Relaxed point defects in BAl3As4O16 (I-4)

Each is one defect in a periodic cell, named by the atoms that it adds and removes. Nearby atoms may have rearranged, and its site needn't be the most stable one. Unless it was free, the lattice is the bulk crystal's, which may come from another functional.

One O vacancy (Al15As20B5O79), relaxed in r2SCAN:
119
Lattice="10.4042 3.4681 -7.3449 6.9361 13.8723 -14.6898 -13.8723 6.9361 14.6898" pbc="T T T"
O 15.295 17.075 -19.38
Al 13.887 17.375 -18.352
O 11.004 15.195 -17.388
O 13.641 15.948 -17.375
As 12.311 15.577 -16.416
O 11.886 16.939 -15.55
O 12.657 14.193 -15.503
Al 10.424 17.316 -14.614
O 10.849 11.901 -13.852
O 10.017 15.886 -13.766
As 8.443 15.456 -13.11
O 8.916 14.144 -12.055
O 8.371 16.77 -11.947
Al 6.95 10.41 -10.98
Al 7.056 17.336 -11.028
O 3.764 15.348 -10.067
O 10.666 8.329 -9.994
O 6.359 9.119 -9.982
O 7.5 11.72 -9.994
O 6.41 16.086 -9.983
As 5.059 22.54 -9.161
As 5.009 8.77 -9.063
As 8.862 12.104 -9.098
As 5.066 15.726 -9.077
O 8.359 6.537 -8.223
O 5.425 7.424 -8.154
O 5.461 14.358 -8.188
O 4.651 10.146 -8.148
O 4.68 17.083 -8.14
O 2.269 17.635 -8.121
Al 6.935 13.882 -7.363
Al 6.896 6.965 -7.329
B 3.442 10.431 -7.346
B 3.484 17.352 -7.329
O 3.086 22.984 -6.624
O 6.473 5.468 -6.523
O 7.408 8.396 -6.471
O 3.155 9.233 -6.549
O 3.741 11.635 -6.544
O 6.472 12.411 -6.523
O 0.489 15.384 -6.523
O 3.212 16.158 -6.521
O 3.765 18.561 -6.526
As 5.123 5.04 -5.621
As 1.788 8.883 -5.607
As 5.13 11.955 -5.634
As 1.829 15.786 -5.614
As 1.732 22.65 -5.598
O 5.529 3.735 -4.654
O 4.756 6.38 -4.698
O 2.167 7.534 -4.693
O 5.529 10.601 -4.729
O 2.202 14.442 -4.694
O 2.178 21.352 -4.671
O 1.417 10.191 -4.643
O 4.786 13.245 -4.629
O 1.453 17.087 -4.624
O -1.416 17.571 -4.649
Al -0.086 10.486 -3.755
Al 3.449 6.939 -3.69
Al 3.452 13.821 -3.678
Al 0.012 17.332 -3.661
O 2.894 5.625 -2.701
O 4.027 8.212 -2.653
O -0.252 9.043 -2.726
O 0.217 11.86 -2.692
O -0.229 15.926 -2.652
O 0.243 18.782 -2.699
O -3.999 19.548 -2.651
O 2.893 12.551 -2.64
O -2.902 15.205 -2.638
As 1.596 5.266 -1.713
As 1.533 12.192 -1.732
As -1.557 15.534 -1.71
O -5.961 20.446 -0.968
O 2.03 3.931 -0.81
O 1.229 6.665 -0.827
O -1.174 7.249 -0.846
O -1.984 9.961 -0.826
O 1.959 10.832 -0.845
O 1.209 13.563 -0.784
O -1.199 14.153 -0.793
O -1.971 16.882 -0.799
O -4.922 17.793 -0.84
B 0.014 6.939 -0.041
B 0.003 13.861 0.001
Al -3.441 17.345 0.028
O -0.274 5.711 0.73
O 0.288 8.117 0.805
O -0.286 12.658 0.81
O -3.02 11.873 0.854
O -3.921 15.88 0.865
As -1.595 5.326 1.711
As -1.656 12.292 1.728
As -5.273 15.443 1.753
O -1.202 3.994 2.627
O -1.98 6.633 2.691
O -1.285 10.958 2.665
O -2.033 13.597 2.71
O -4.885 14.124 2.715
O -5.637 16.771 2.694
Al -3.459 6.845 3.592
Al -3.452 13.868 3.686
O -3.727 5.468 4.633
O -3.183 8.278 4.569
O -6.378 11.636 4.711
O -3.731 12.421 4.672
As -5.037 5.107 5.613
As -5.075 12.12 5.609
O -5.469 6.48 6.485
O -4.735 10.874 6.76
B -3.684 10.052 7.076
Al -6.971 6.885 7.305
O -7.389 5.415 8.158
O -6.535 8.352 8.188
O -10.118 11.597 8.152
As -8.738 5.001 9.063
O -9.087 6.347 9.99
Al -10.361 6.96 10.994
